Relaxed crystal structures

Bi4O4I3Cl (Amm2), relaxed in r2SCAN+rVV10:
{"group": "Amm2", "cell": {"a": 3.963, "b": 7.904, "c": 18.01}, "sites": [["Bi", "2a", 0, 0, 0], ["Bi", "2a", 0, 0, 0.4986], ["Bi", "4e", 0.5, 0.2469, 0.6359], ["O", "2b", 0.5, 0, 0.0695], ["O", "2b", 0.5, 0, 0.5656], ["O", "4d", 0, 0.2507, 0.0677], ["I", "2a", 0, 0, 0.2366], ["I", "4e", 0.5, 0.2458, 0.8964], ["Cl", "2a", 0, 0, 0.7122]]}

Bi2O2ICl (P4/nmm), relaxed in r2SCAN+rVV10:
{"group": "P4/nmm", "origin": 2, "cell": {"a": 3.941, "c": 16.596}, "sites": [["Bi", "2c", 0.25, 0.25, 0.1436], ["Bi", "2c", 0.25, 0.25, 0.7075], ["O", "4f", 0.75, 0.25, 0.2181], ["Cl", "2c", 0.25, 0.25, 0.9354], ["I", "2c", 0.25, 0.25, 0.405]]}

Bi5O5ICl4 (P4/ncc), relaxed in r2SCAN+rVV10:
{"group": "P4/ncc", "origin": 2, "cell": {"a": 8.669, "c": 17.225}, "sites": [["Bi", "4c", 0.25, 0.25, 0.0722], ["Bi", "16g", 0.6488, 0.0518, 0.0732], ["O", "4b", 0.75, 0.25, 0], ["O", "16g", 0.449, 0.1506, -0.0016], ["I", "4c", 0.25, 0.25, 0.8144], ["Cl", "16g", 0.6538, 0.0494, 0.8483]]}

Bi2O2ICl2 (P-1), relaxed in r2SCAN+rVV10:
{"group": "P-1", "cell": {"a": 5.472, "b": 5.472, "c": 11.79, "alpha": 85.92, "beta": 107.72, "gamma": 89.71}, "sites": [["Bi", "2i", 0.4267, 0.7677, 0.3867], ["Bi", "2i", 0.9256, 0.2677, 0.3883], ["O", "2i", 0.2501, 0, 0.5004], ["O", "2i", 0.2498, 0.5, 0.4999], ["Cl", "2i", 0.3518, 0.2917, 0.266], ["Cl", "2i", 0.841, 0.7815, 0.2659], ["I", "2i", 0.1872, 0.8281, 0.0309]]}

Bi2O2ICl (Pmma), relaxed in r2SCAN+rVV10:
{"group": "Pmma", "cell": {"a": 5.546, "b": 5.519, "c": 8.993}, "sites": [["Bi", "2e", 0.25, 0, 0.1399], ["Bi", "2f", 0.25, 0.5, 0.863], ["O", "4g", 0, 0.2483, 0], ["I", "2e", 0.25, 0, 0.6523], ["Cl", "2f", 0.25, 0.5, 0.29]]}
